Relaxed structures from a DFT study of AlMe2(OiPr) adsorbed on bare CoSi2(111), ending in a Si-Co-Si trilayer

They can include metastable forms and reference structures, such as a clean host or a free molecule. Learned potentials proposed many of the starting structures, and made any amorphous part.

A slab (AlC5Co27H13OSi54), relaxed in r2SCAN+rVV10 with the first 27 atoms held:
101
Lattice="11.2586 0 0 -5.6293 9.7502 0 0 0 32" pbc="T T F"
Si 0 0 5
Si 3.753 0 5
Si 7.506 0 5
Si -1.876 3.25 5
Si 1.876 3.25 5
Si 5.629 3.25 5
Si -3.753 6.5 5
Si 0 6.5 5
Si 3.753 6.5 5
Co 0 2.167 5.766
Co 3.753 2.167 5.766
Co 7.506 2.167 5.766
Co -1.876 5.417 5.766
Co 1.876 5.417 5.766
Co 5.629 5.417 5.766
Co -3.753 8.667 5.766
Co 0 8.667 5.766
Co 3.753 8.667 5.766
Si 1.876 1.083 6.532
Si 5.629 1.083 6.532
Si 9.382 1.083 6.532
Si 0 4.333 6.532
Si 3.753 4.333 6.532
Si 7.506 4.333 6.532
Si -1.876 7.583 6.532
Si 1.876 7.583 6.532
Si 5.629 7.583 6.532
Si -0.005 2.16 8.034
Si 3.756 2.172 8.044
Si 7.521 2.168 8.04
Si -1.874 5.402 8.042
Si 1.886 5.41 8.045
Si 5.637 5.416 8.039
Si -3.76 8.669 8.042
Si 0.012 8.669 8.05
Si 3.765 8.672 8.04
Co 1.869 1.087 8.838
Co 5.641 1.087 8.847
Co 9.39 1.083 8.835
Co 0.004 4.318 8.839
Co 3.763 4.334 8.849
Co 7.513 4.33 8.845
Co -1.875 7.579 8.845
Co 1.889 7.584 8.848
Co 5.634 7.582 8.845
Si 3.755 0.002 9.55
Si 7.516 0 9.636
Si 1.885 3.25 9.63
Si 9.384 3.241 9.643
Si 5.639 3.252 9.637
Si 0.007 6.493 9.556
Si 3.764 6.499 9.637
Si 7.502 6.493 9.633
Si 5.627 9.747 9.641
Si 1.86 1.09 11.128
Si 9.404 1.087 11.119
Si 0.007 4.301 11.13
Si 3.77 4.333 11.142
Si 7.518 4.335 11.134
Si 5.646 7.577 11.134
Si 5.661 1.083 11.155
Si -1.881 7.569 11.158
Si 1.901 7.594 11.154
Co 0.009 6.49 11.821
Co -1.873 9.749 11.814
Co -1.87 3.238 11.949
Co 1.881 3.244 11.927
Co 5.652 3.247 11.939
Co -3.746 6.495 11.935
Co 3.769 6.508 11.939
Co -5.629 9.749 11.947
Co 7.538 0.01 11.965
Si 3.759 2.166 12.533
Si 1.884 5.414 12.536
Si 0.004 2.163 12.612
Si 7.521 2.159 12.575
Si -1.863 5.404 12.556
Si 5.631 5.412 12.603
Si -3.753 8.675 12.551
Si 0.013 8.668 12.556
Si 3.759 8.675 12.575
O 0.117 8.736 14.283
H -1.647 7.71 14.516
Al 1.755 9.681 14.573
C -0.905 8.156 15.187
H 3.693 0.29 15.32
H 6.067 2.104 15.288
H 2.978 7.457 15.299
H 0.226 6.335 15.386
C 6.971 1.575 15.598
H 7.792 2.299 15.581
C 2.973 8.507 15.603
H 4.011 8.855 15.58
C -0.256 7.08 16.021
C -1.536 9.271 15.983
H 6.846 1.275 16.646
H -1.02 6.579 16.62
H -2.359 8.868 16.577
H 0.489 7.502 16.697
H 2.654 8.553 16.652
H -0.813 9.729 16.66

A slab (AlC5Co27H13OSi54), relaxed in r2SCAN+rVV10 with the first 27 atoms held:
101
Lattice="11.2586 0 0 -5.6293 9.7502 0 0 0 32" pbc="T T F"
Si 0 0 5
Si 3.753 0 5
Si 7.506 0 5
Si -1.876 3.25 5
Si 1.876 3.25 5
Si 5.629 3.25 5
Si -3.753 6.5 5
Si 0 6.5 5
Si 3.753 6.5 5
Co 0 2.167 5.766
Co 3.753 2.167 5.766
Co 7.506 2.167 5.766
Co -1.876 5.417 5.766
Co 1.876 5.417 5.766
Co 5.629 5.417 5.766
Co -3.753 8.667 5.766
Co 0 8.667 5.766
Co 3.753 8.667 5.766
Si 1.876 1.083 6.532
Si 5.629 1.083 6.532
Si 9.382 1.083 6.532
Si 0 4.333 6.532
Si 3.753 4.333 6.532
Si 7.506 4.333 6.532
Si -1.876 7.583 6.532
Si 1.876 7.583 6.532
Si 5.629 7.583 6.532
Si 0.007 2.17 8.035
Si 3.747 2.17 8.045
Si 7.519 2.17 8.044
Si -1.868 5.407 8.039
Si 1.876 5.406 8.041
Si 5.635 5.413 8.039
Si -3.754 8.662 8.043
Si 3.764 8.662 8.045
Si 0.001 8.655 8.052
Co 1.874 1.082 8.839
Co 5.632 1.081 8.848
Co 9.399 1.085 8.841
Co 0.004 4.326 8.832
Co 3.755 4.333 8.838
Co 7.515 4.331 8.841
Co -1.874 7.574 8.848
Co 1.881 7.575 8.848
Co 5.635 7.576 8.848
Si 1.878 3.249 9.633
Si -1.867 3.251 9.639
Si 5.633 3.257 9.617
Si -3.748 6.494 9.634
Si 0.004 6.492 9.632
Si 3.758 6.494 9.633
Si -5.622 9.743 9.635
Si -1.876 9.744 9.581
Si 1.886 9.746 9.557
Si 1.877 1.08 11.13
Si 9.416 1.091 11.132
Si 0.008 4.311 11.114
Si 3.766 4.328 11.125
Si 7.512 4.326 11.127
Si 5.639 7.571 11.14
Si 5.638 1.092 11.165
Si -1.858 7.562 11.157
Si 1.868 7.563 11.159
Co 7.517 0.001 11.828
Co 0.013 0 11.934
Co -1.86 3.249 11.944
Co 1.878 3.247 11.934
Co 5.635 3.252 11.911
Co -3.742 6.484 11.931
Co 3.749 6.486 11.932
Co -1.854 9.737 11.861
Co 0.002 6.468 11.957
Si 3.746 2.172 12.535
Si 7.518 2.176 12.535
Si 3.766 8.658 12.528
Si 0.009 2.167 12.607
Si -1.869 5.405 12.567
Si 1.872 5.402 12.56
Si 5.63 5.418 12.596
Si -3.744 8.662 12.552
Si 0.033 8.659 12.642
O 0.122 8.367 14.363
Al -0.044 6.484 14.529
H 5.454 1.36 14.756
H 7.802 0.382 14.988
H -2.567 6.819 15.218
H 4.059 0.432 15.348
H 2.493 6.11 15.294
C 5.105 0.677 15.534
H -2.05 5.183 15.611
C 1.486 5.823 15.607
C -1.719 6.225 15.566
C 0.329 9.188 15.583
H 1.467 4.73 15.668
H 2.383 8.541 15.742
C 1.802 9.464 15.767
H -0.028 8.528 16.379
H 5.177 1.199 16.49
H 1.337 6.198 16.629
H -1.495 6.524 16.599
H 7.587 0.195 16.735

A slab (AlC5Co27H13OSi54), relaxed in r2SCAN+rVV10 with the first 27 atoms held:
101
Lattice="11.2586 0 0 -5.6293 9.7502 0 0 0 32" pbc="T T F"
Si 0 0 5
Si 3.753 0 5
Si 7.506 0 5
Si -1.876 3.25 5
Si 1.876 3.25 5
Si 5.629 3.25 5
Si -3.753 6.5 5
Si 0 6.5 5
Si 3.753 6.5 5
Co 0 2.167 5.766
Co 3.753 2.167 5.766
Co 7.506 2.167 5.766
Co -1.876 5.417 5.766
Co 1.876 5.417 5.766
Co 5.629 5.417 5.766
Co -3.753 8.667 5.766
Co 0 8.667 5.766
Co 3.753 8.667 5.766
Si 1.876 1.083 6.532
Si 5.629 1.083 6.532
Si 9.382 1.083 6.532
Si 0 4.333 6.532
Si 3.753 4.333 6.532
Si 7.506 4.333 6.532
Si -1.876 7.583 6.532
Si 1.876 7.583 6.532
Si 5.629 7.583 6.532
Si 0.007 2.157 8.035
Si 7.517 2.167 8.047
Si -1.879 5.425 8.036
Si 1.867 5.416 8.041
Si 5.639 5.427 8.04
Si -3.758 8.657 8.033
Si -0.008 8.658 8.046
Si 3.762 8.663 8.041
Si 3.75 2.161 8.053
Co 1.881 1.069 8.837
Co 9.4 1.081 8.839
Co -0.009 4.327 8.823
Co 3.753 4.341 8.843
Co 7.515 4.342 8.838
Co -1.882 7.582 8.848
Co 1.876 7.577 8.85
Co 5.631 1.077 8.863
Co 5.629 7.579 8.855
Si -1.876 3.247 9.621
Si 1.875 3.241 9.555
Si 5.633 3.256 9.557
Si -3.753 6.502 9.647
Si -0.005 6.495 9.585
Si 3.755 6.508 9.639
Si -5.62 9.743 9.642
Si -1.873 9.742 9.632
Si 1.891 9.744 9.565
Si 1.892 1.059 11.128
Si 9.417 1.092 11.122
Si -0.013 4.32 11.104
Si 7.522 4.344 11.123
Si 3.753 4.359 11.147
Si -1.884 7.569 11.148
Si 5.625 7.579 11.139
Si 5.614 1.049 11.19
Si 1.867 7.583 11.156
Co 7.529 0.013 11.826
Co 1.875 3.243 11.82
Co 5.626 3.251 11.828
Co 0.017 0.01 11.95
Co -1.868 3.253 11.926
Co -0.014 6.48 11.855
Co 3.742 6.509 11.952
Co 7.502 6.493 11.954
Co -1.879 9.715 11.976
Si 0.007 2.18 12.548
Si 3.75 2.185 12.524
Si 7.511 2.183 12.487
Si 1.858 5.393 12.516
Si 3.774 8.683 12.54
Si -1.88 5.407 12.564
Si 5.629 5.411 12.561
Si -3.789 8.639 12.575
Si 0.033 8.647 12.659
Al 3.481 0.127 14.279
O 3.694 1.96 14.292
C 0.499 8.513 14.519
H 3.751 3.98 14.634
H 1.48 8.033 14.574
H 0.587 9.494 15
H -0.212 7.893 15.069
C 3.739 3.081 15.259
H 5.884 2.973 15.367
H 1.598 3.07 15.46
C 5.025 2.973 16.041
H -2.44 8.072 16.044
C 2.485 3.048 16.096
C -2.441 9.164 16.064
H -3.424 9.475 16.428
H 5.038 2.06 16.642
H 2.457 2.155 16.724
H 5.119 3.826 16.714
H 2.461 3.923 16.748
H -1.693 9.489 16.792

A slab (AlC5Co27H13OSi54), relaxed in r2SCAN+rVV10 with the first 27 atoms held:
101
Lattice="11.2586 0 0 -5.6293 9.7502 0 0 0 32" pbc="T T F"
Si 0 0 5
Si 3.753 0 5
Si 7.506 0 5
Si -1.876 3.25 5
Si 1.876 3.25 5
Si 5.629 3.25 5
Si -3.753 6.5 5
Si 0 6.5 5
Si 3.753 6.5 5
Co 0 2.167 5.766
Co 3.753 2.167 5.766
Co 7.506 2.167 5.766
Co -1.876 5.417 5.766
Co 1.876 5.417 5.766
Co 5.629 5.417 5.766
Co -3.753 8.667 5.766
Co 0 8.667 5.766
Co 3.753 8.667 5.766
Si 1.876 1.083 6.532
Si 5.629 1.083 6.532
Si 9.382 1.083 6.532
Si 0 4.333 6.532
Si 3.753 4.333 6.532
Si 7.506 4.333 6.532
Si -1.876 7.583 6.532
Si 1.876 7.583 6.532
Si 5.629 7.583 6.532
Si 0.001 2.171 8.028
Si 3.756 2.183 8.039
Si 7.51 2.18 8.037
Si -1.877 5.401 8.039
Si 1.883 5.399 8.044
Si 5.634 5.404 8.033
Si -3.759 8.658 8.046
Si 0.009 8.664 8.042
Si 3.761 8.665 8.045
Co 1.873 1.089 8.83
Co 5.635 1.095 8.849
Co 9.392 1.098 8.825
Co 0.003 4.313 8.839
Co 7.506 4.326 8.85
Co 5.628 7.569 8.85
Co 3.764 4.332 8.863
Co -1.872 7.58 8.855
Co 1.887 7.575 8.855
Si 3.748 0.004 9.517
Si 7.519 0.005 9.54
Si -1.875 3.254 9.645
Si 1.884 3.254 9.636
Si 0.005 6.482 9.577
Si 7.508 6.493 9.62
Si -5.625 9.744 9.561
Si 5.635 3.256 9.662
Si 3.761 6.488 9.656
Si 1.871 1.107 11.126
Si 9.405 1.107 11.106
Si 0.015 4.293 11.121
Si 7.512 4.312 11.134
Si 5.644 7.551 11.145
Si 5.644 1.085 11.16
Si 3.758 4.323 11.152
Si -1.868 7.548 11.177
Si 1.88 7.56 11.169
Co 7.538 0.006 11.793
Co 0.009 6.451 11.838
Co -5.619 9.749 11.834
Co -1.89 9.745 11.766
Co 1.882 3.237 11.949
Co 7.512 6.465 11.942
Co -1.871 3.247 11.962
Co 5.639 3.242 11.982
Co 3.763 6.49 11.973
Si 3.752 2.14 12.542
Si 7.522 2.147 12.539
Si -3.756 8.67 12.526
Si 3.768 8.679 12.482
Si -0.001 2.151 12.569
Si -1.844 5.404 12.579
Si 1.874 5.403 12.572
Si 5.62 5.403 12.618
Si 0.012 8.656 12.554
Al 7.494 6.518 14.268
O -3.771 8.383 14.295
C 0.126 8.668 14.445
H 1.323 0.577 14.668
H 1.04 8.148 14.742
H 0.162 9.694 14.817
H -0.729 8.148 14.881
H 5.088 8.823 15.307
C -4.109 9.441 15.281
H 3.574 0.247 15.588
H 7.783 4.648 15.934
C 7.565 5.715 16.035
C 5.895 9.033 16.012
C -2.918 9.679 16.172
H 6.616 5.805 16.57
H 6.072 8.152 16.633
H -0.056 0.098 16.663
H -2.911 6.154 16.661
H -2.66 8.778 16.733
H 2.473 0.719 16.887

A slab (AlC5Co27H13OSi54), relaxed in r2SCAN+rVV10 with the first 27 atoms held:
101
Lattice="11.2586 0 0 -5.6293 9.7502 0 0 0 32" pbc="T T F"
Si 0 0 5
Si 3.753 0 5
Si 7.506 0 5
Si -1.876 3.25 5
Si 1.876 3.25 5
Si 5.629 3.25 5
Si -3.753 6.5 5
Si 0 6.5 5
Si 3.753 6.5 5
Co 0 2.167 5.766
Co 3.753 2.167 5.766
Co 7.506 2.167 5.766
Co -1.876 5.417 5.766
Co 1.876 5.417 5.766
Co 5.629 5.417 5.766
Co -3.753 8.667 5.766
Co 0 8.667 5.766
Co 3.753 8.667 5.766
Si 1.876 1.083 6.532
Si 5.629 1.083 6.532
Si 9.382 1.083 6.532
Si 0 4.333 6.532
Si 3.753 4.333 6.532
Si 7.506 4.333 6.532
Si -1.876 7.583 6.532
Si 1.876 7.583 6.532
Si 5.629 7.583 6.532
Si 0.008 2.202 8.041
Si 3.749 2.181 8.036
Si 7.509 2.184 8.037
Si -1.877 5.407 8.032
Si 1.88 5.405 8.029
Si 5.63 5.403 8.028
Si -3.74 8.648 8.048
Si 3.754 8.643 8.049
Si -0.005 8.652 8.041
Co 1.875 1.094 8.814
Co 5.628 1.085 8.836
Co 9.396 1.087 8.823
Co 3.757 4.329 8.839
Co 7.506 4.333 8.849
Co 5.637 7.564 8.848
Co 0.005 4.36 8.873
Co -1.857 7.558 8.874
Co 1.863 7.562 8.881
Si 7.517 0.002 9.498
Si -1.87 3.26 9.631
Si 1.88 3.256 9.637
Si 5.632 3.263 9.636
Si 3.759 6.489 9.62
Si -5.622 9.743 9.552
Si -1.883 9.749 9.557
Si -3.746 6.49 9.651
Si -0.001 6.489 9.715
Si 1.882 1.089 11.098
Si 5.62 1.146 11.124
Si 9.397 1.098 11.122
Si 3.764 4.31 11.116
Si 7.508 4.324 11.129
Si 5.631 7.548 11.143
Si -0.004 4.343 11.164
Si -1.853 7.568 11.165
Si 1.861 7.551 11.177
Co 3.76 0.016 11.824
Co 7.503 0.012 11.751
Co -5.625 9.745 11.824
Co 1.877 3.23 11.943
Co 9.392 3.231 11.939
Co 3.742 6.473 11.949
Co 5.626 3.268 11.959
Co -3.741 6.504 11.962
Co 0.002 6.463 12.143
Si 7.505 2.156 12.534
Si -3.749 8.694 12.499
Si 0.006 8.741 12.506
Si 3.75 8.686 12.51
Si 0.008 2.133 12.552
Si 3.751 2.154 12.562
Si -1.952 5.345 12.585
Si 1.93 5.335 12.571
Si 5.666 5.418 12.617
H -0.006 6.539 13.948
C 0.004 7.68 14.081
Al 3.841 6.541 14.268
O 3.76 8.403 14.28
H 9.723 0.644 14.639
H -0.9 7.872 14.66
H 0.906 7.853 14.669
C 3.936 9.503 15.257
H 7.449 0.115 15.404
H -5.222 9.085 15.43
H 3.603 4.691 15.966
C 3.784 5.766 16.049
C 5.169 9.222 16.079
C 2.665 9.647 16.058
H 4.728 5.897 16.584
H 2.459 8.739 16.63
H 10.996 0.316 16.741
H 2.988 6.19 16.668
H 5.033 8.33 16.694
H 8.4 0.725 16.761

A slab (AlC5Co27H13OSi54), relaxed in rev-vdW-DF2 with the first 27 atoms held:
101
Lattice="11.3464 0 0 -5.6732 9.8263 0 0 0 32.2496" pbc="T T F"
Si 0 0 5.039
Si 3.782 0 5.039
Si 7.564 0 5.039
Si -1.891 3.275 5.039
Si 1.891 3.275 5.039
Si 5.673 3.275 5.039
Si -3.782 6.551 5.039
Si 0 6.551 5.039
Si 3.782 6.551 5.039
Co 0 2.184 5.811
Co 3.782 2.184 5.811
Co 7.565 2.184 5.811
Co -1.891 5.459 5.811
Co 1.891 5.459 5.811
Co 5.673 5.459 5.811
Co -3.782 8.735 5.811
Co 0 8.735 5.811
Co 3.782 8.735 5.811
Si 1.891 1.091 6.583
Si 5.673 1.091 6.583
Si 9.455 1.091 6.583
Si 0 4.367 6.583
Si 3.782 4.367 6.583
Si 7.564 4.367 6.583
Si -1.891 7.642 6.583
Si 1.891 7.642 6.583
Si 5.673 7.642 6.583
Si -0.008 2.176 8.094
Si 3.784 2.189 8.107
Si 7.58 2.186 8.101
Si -1.889 5.442 8.104
Si 1.9 5.452 8.107
Si 5.68 5.458 8.101
Si -3.792 8.739 8.103
Si 0.011 8.737 8.114
Si 3.795 8.741 8.101
Co 1.88 1.098 8.908
Co 5.687 1.097 8.92
Co 9.461 1.091 8.909
Co 0.003 4.348 8.91
Co 3.792 4.367 8.922
Co 7.57 4.364 8.918
Co -1.893 7.637 8.912
Co 1.905 7.645 8.92
Co 5.677 7.642 8.917
Si 3.783 0.003 9.63
Si 0.006 6.543 9.636
Si 7.574 0 9.728
Si 1.9 3.276 9.72
Si 5.682 3.279 9.728
Si 9.457 3.267 9.732
Si 3.793 6.549 9.725
Si 7.559 6.542 9.72
Si 5.67 9.824 9.73
Si 1.874 1.099 11.219
Si 5.704 1.094 11.247
Si 9.473 1.094 11.215
Si 0.005 4.336 11.222
Si 3.799 4.367 11.237
Si 7.576 4.371 11.226
Si -1.903 7.625 11.242
Si 5.691 7.636 11.226
Si 1.917 7.653 11.246
Co 0.006 6.544 11.916
Co -1.889 9.824 11.908
Co 1.894 3.27 12.036
Co 5.695 3.274 12.047
Co -3.779 6.544 12.042
Co 3.799 6.559 12.042
Co -0.001 0 12.051
Co 7.592 0.008 12.081
Co -1.886 3.264 12.053
Si 0.003 2.181 12.746
Si 3.788 2.18 12.672
Si 7.577 2.179 12.708
Si -1.88 5.449 12.693
Si 1.895 5.459 12.672
Si 5.673 5.455 12.747
Si -3.782 8.742 12.688
Si 0.005 8.736 12.671
Si 3.79 8.739 12.706
O 0.103 8.804 14.417
H -1.696 7.812 14.623
Al 1.772 9.728 14.714
C -0.942 8.234 15.311
H 6.177 2.12 15.426
H 2.964 7.46 15.39
H 3.732 0.323 15.459
H 0.15 6.374 15.493
H 7.92 2.255 15.743
C 2.967 8.506 15.732
H 4.015 8.849 15.734
C 7.066 1.557 15.75
C -0.329 7.124 16.139
C -1.56 9.356 16.119
H -1.12 6.626 16.719
H -2.404 8.96 16.703
H 6.914 1.255 16.803
H 0.42 7.516 16.842
H 2.628 8.523 16.784
H -0.832 9.793 16.817

A slab (AlC5Co27H13OSi54), relaxed in vdW-DF2 with the first 27 atoms held:
101
Lattice="11.6053 0 0 -5.8027 10.0505 0 0 0 32.9856" pbc="T T F"
Si 0 0 5.154
Si 3.869 0 5.154
Si 7.737 0 5.154
Si -1.934 3.35 5.154
Si 1.934 3.35 5.154
Si 5.802 3.35 5.154
Si -3.869 6.7 5.154
Si 0 6.7 5.154
Si 3.869 6.7 5.154
Co 0 2.234 5.944
Co 3.869 2.234 5.944
Co 7.737 2.234 5.944
Co -1.934 5.584 5.944
Co 1.934 5.584 5.944
Co 5.802 5.584 5.944
Co -3.869 8.934 5.944
Co 0 8.934 5.944
Co 3.869 8.934 5.944
Si 1.934 1.116 6.733
Si 5.802 1.116 6.733
Si 9.671 1.116 6.733
Si 0 4.466 6.733
Si 3.869 4.466 6.733
Si 7.737 4.466 6.733
Si -1.934 7.817 6.733
Si 1.934 7.817 6.733
Si 5.802 7.817 6.733
Si -0.017 2.218 8.273
Si 3.877 2.235 8.29
Si 7.756 2.236 8.276
Si -1.926 5.563 8.285
Si 1.946 5.581 8.29
Si 5.814 5.583 8.281
Si -3.877 8.942 8.285
Si 0.014 8.936 8.298
Si 3.885 8.94 8.276
Co 1.922 1.127 9.112
Co 5.826 1.119 9.134
Co 9.667 1.107 9.122
Co 0.008 4.441 9.114
Co 3.881 4.467 9.132
Co 7.748 4.461 9.122
Co -1.935 7.811 9.117
Co 1.953 7.826 9.134
Co 5.809 7.818 9.122
Si 3.869 0.003 9.844
Si 0.007 6.691 9.847
Si 7.732 6.69 9.947
Si 11.604 0 9.963
Si 1.946 3.35 9.956
Si 9.677 3.337 9.965
Si 5.815 3.354 9.964
Si 3.884 6.699 9.962
Si 1.941 10.047 10.001
Si 1.926 1.122 11.485
Si 5.846 1.122 11.523
Si 9.681 1.109 11.486
Si 0.014 4.433 11.488
Si 3.893 4.467 11.509
Si 7.757 4.471 11.486
Si -1.951 7.791 11.515
Si 1.972 7.83 11.522
Si 5.829 7.809 11.487
Co 0.012 6.697 12.172
Co -1.919 10.042 12.169
Co 0.004 0.002 12.327
Co -1.92 3.333 12.329
Co 1.945 3.342 12.316
Co 5.837 3.351 12.327
Co 3.895 6.712 12.325
Co 7.74 6.688 12.313
Co 7.759 0.001 12.43
Si 3.881 2.233 12.988
Si 7.758 2.232 13.022
Si -1.922 5.566 12.997
Si 1.946 5.582 12.986
Si -3.87 8.939 12.995
Si 0.004 8.927 12.997
Si 3.885 8.942 13.021
Si 0.012 2.233 13.058
Si 5.801 5.577 13.071
O 0.055 8.955 14.779
H -1.74 7.921 14.989
Al 1.697 9.898 15.199
C -1.01 8.341 15.682
H 6.179 2.047 15.831
H 2.935 7.649 15.828
H 3.766 0.196 15.864
H 0.124 6.499 15.864
C 7.048 1.503 16.21
H 7.889 2.205 16.233
C 2.901 8.674 16.209
H 3.93 9.048 16.232
C -0.377 7.224 16.507
C -1.659 9.449 16.507
H -1.163 6.705 17.062
H -2.502 9.03 17.063
H 0.345 7.618 17.225
H -0.956 9.877 17.224
H 6.842 1.225 17.252
H 2.557 8.633 17.251

A slab (AlC5Co27H13OSi54), relaxed in rev-vdW-DF2 with the first 27 atoms held:
101
Lattice="11.3464 0 0 -5.6732 9.8263 0 0 0 32.2496" pbc="T T F"
Si 0 0 5.039
Si 3.782 0 5.039
Si 7.564 0 5.039
Si -1.891 3.275 5.039
Si 1.891 3.275 5.039
Si 5.673 3.275 5.039
Si -3.782 6.551 5.039
Si 0 6.551 5.039
Si 3.782 6.551 5.039
Co 0 2.184 5.811
Co 3.782 2.184 5.811
Co 7.565 2.184 5.811
Co -1.891 5.459 5.811
Co 1.891 5.459 5.811
Co 5.673 5.459 5.811
Co -3.782 8.735 5.811
Co 0 8.735 5.811
Co 3.782 8.735 5.811
Si 1.891 1.091 6.583
Si 5.673 1.091 6.583
Si 9.455 1.091 6.583
Si 0 4.367 6.583
Si 3.782 4.367 6.583
Si 7.564 4.367 6.583
Si -1.891 7.642 6.583
Si 1.891 7.642 6.583
Si 5.673 7.642 6.583
Si 0 2.188 8.088
Si 3.786 2.201 8.101
Si 7.57 2.197 8.099
Si -1.891 5.441 8.102
Si 1.898 5.44 8.106
Si 5.678 5.446 8.097
Si -3.79 8.728 8.111
Si 0.01 8.732 8.108
Si 3.791 8.736 8.107
Co 1.887 1.102 8.9
Co 5.679 1.106 8.92
Co 9.467 1.11 8.894
Co 0.003 4.343 8.911
Co 3.794 4.366 8.937
Co 7.565 4.358 8.923
Co -1.887 7.638 8.925
Co 1.904 7.633 8.924
Co 5.671 7.628 8.921
Si 3.779 0.005 9.593
Si 7.579 0.006 9.62
Si -5.669 9.82 9.646
Si -1.889 3.279 9.732
Si 1.9 3.281 9.724
Si 5.68 3.282 9.749
Si 0.007 6.531 9.652
Si 3.79 6.539 9.741
Si 7.565 6.542 9.702
Si 1.886 1.123 11.212
Si 9.482 1.117 11.196
Si 0.018 4.323 11.213
Si 7.571 4.344 11.23
Si 3.786 4.356 11.246
Si 5.687 7.609 11.237
Si 5.687 1.094 11.251
Si -1.882 7.605 11.266
Si 1.898 7.622 11.257
Co 0.014 0 11.934
Co 7.598 0.007 11.887
Co 0.011 6.503 11.927
Co -1.906 9.819 11.859
Co 7.571 6.515 12.042
Co -1.884 3.274 12.068
Co 1.898 3.266 12.058
Co 5.683 3.268 12.086
Co 3.792 6.541 12.073
Si -3.786 8.739 12.636
Si 3.797 8.75 12.618
Si 0 2.166 12.707
Si 3.782 2.154 12.679
Si 7.581 2.161 12.672
Si -1.849 5.449 12.706
Si 5.658 5.446 12.746
Si 1.887 5.451 12.707
Si 0.014 8.725 12.663
Al 7.56 6.545 14.385
O -3.807 8.427 14.426
C 0.124 8.738 14.565
H 1.325 0.554 14.8
H 1.049 8.222 14.866
H 0.15 9.773 14.938
H -0.735 8.207 15
H 5.107 8.877 15.398
C -4.161 9.482 15.415
H 3.574 0.209 15.764
H 7.824 4.65 16.055
C 5.908 9.08 16.124
C 7.641 5.73 16.16
C -2.982 9.72 16.334
H 6.7 5.858 16.717
H 11.249 0.075 16.776
H -2.889 6.153 16.767
H 6.064 8.189 16.751
H -2.736 8.813 16.907
H 2.441 0.693 17.047

A slab (AlC5Co27H13OSi54), relaxed in vdW-DF2 with the first 27 atoms held:
101
Lattice="11.6053 0 0 -5.8027 10.0505 0 0 0 32.9856" pbc="T T F"
Si 0 0 5.154
Si 3.869 0 5.154
Si 7.737 0 5.154
Si -1.934 3.35 5.154
Si 1.934 3.35 5.154
Si 5.802 3.35 5.154
Si -3.869 6.7 5.154
Si 0 6.7 5.154
Si 3.869 6.7 5.154
Co 0 2.234 5.944
Co 3.869 2.234 5.944
Co 7.737 2.234 5.944
Co -1.934 5.584 5.944
Co 1.934 5.584 5.944
Co 5.802 5.584 5.944
Co -3.869 8.934 5.944
Co 0 8.934 5.944
Co 3.869 8.934 5.944
Si 1.934 1.116 6.733
Si 5.802 1.116 6.733
Si 9.671 1.116 6.733
Si 0 4.466 6.733
Si 3.869 4.466 6.733
Si 7.737 4.466 6.733
Si -1.934 7.817 6.733
Si 1.934 7.817 6.733
Si 5.802 7.817 6.733
Si 0.002 2.233 8.261
Si 3.87 2.246 8.282
Si 7.749 2.242 8.279
Si -1.931 5.56 8.286
Si 1.938 5.557 8.289
Si 5.81 5.566 8.279
Si -3.878 8.931 8.297
Si 0.012 8.931 8.294
Si 3.881 8.939 8.291
Co 1.926 1.131 9.104
Co 5.811 1.133 9.128
Co 9.69 1.137 9.097
Co 0.003 4.433 9.117
Co 3.88 4.46 9.146
Co 7.741 4.451 9.13
Co -1.931 7.815 9.133
Co 1.953 7.803 9.133
Co 5.798 7.802 9.127
Si 3.864 0.01 9.792
Si 7.756 0.007 9.817
Si 0.008 6.677 9.86
Si 7.736 6.689 9.925
Si -5.797 10.044 9.875
Si -1.931 3.347 9.971
Si 1.943 3.353 9.959
Si 5.811 3.356 9.983
Si 3.881 6.682 9.971
Si 5.809 1.113 11.533
Si 9.708 1.135 11.461
Si 1.927 1.158 11.474
Si 0.024 4.403 11.476
Si 3.87 4.444 11.51
Si 7.746 4.427 11.495
Si -1.923 7.755 11.547
Si 1.951 7.779 11.54
Si 5.82 7.767 11.504
Co -1.962 10.026 12.107
Co 1.972 10.049 12.127
Co 0.015 6.634 12.178
Co -5.779 10.039 12.215
Co 1.944 3.336 12.344
Co 7.746 6.645 12.313
Co -1.923 3.34 12.353
Co 5.81 3.337 12.367
Co 3.888 6.677 12.352
Si -3.879 8.915 12.931
Si 0.017 8.914 12.931
Si 3.882 8.94 12.926
Si 0.001 2.204 13.031
Si 3.868 2.19 12.996
Si 7.753 2.2 12.973
Si -1.887 5.569 13.019
Si 1.936 5.575 13.026
Si 5.791 5.565 13.067
Al 7.748 6.644 14.702
O -3.905 8.538 14.754
C 0.099 8.932 14.854
H 1.351 0.433 15.238
H 1.02 8.44 15.179
H 0.098 9.96 15.227
H -0.751 8.394 15.278
H 5.262 8.961 15.805
C -4.261 9.574 15.812
H 3.608 0.07 16.174
H 8.025 4.739 16.379
C 7.845 5.812 16.485
C 6.065 9.14 16.523
C -3.063 9.775 16.734
H 6.917 5.938 17.05
H -2.943 6.231 17.081
H 6.225 8.236 17.115
H 5.742 9.936 17.2
H -2.807 8.85 17.257
H 2.493 0.482 17.483
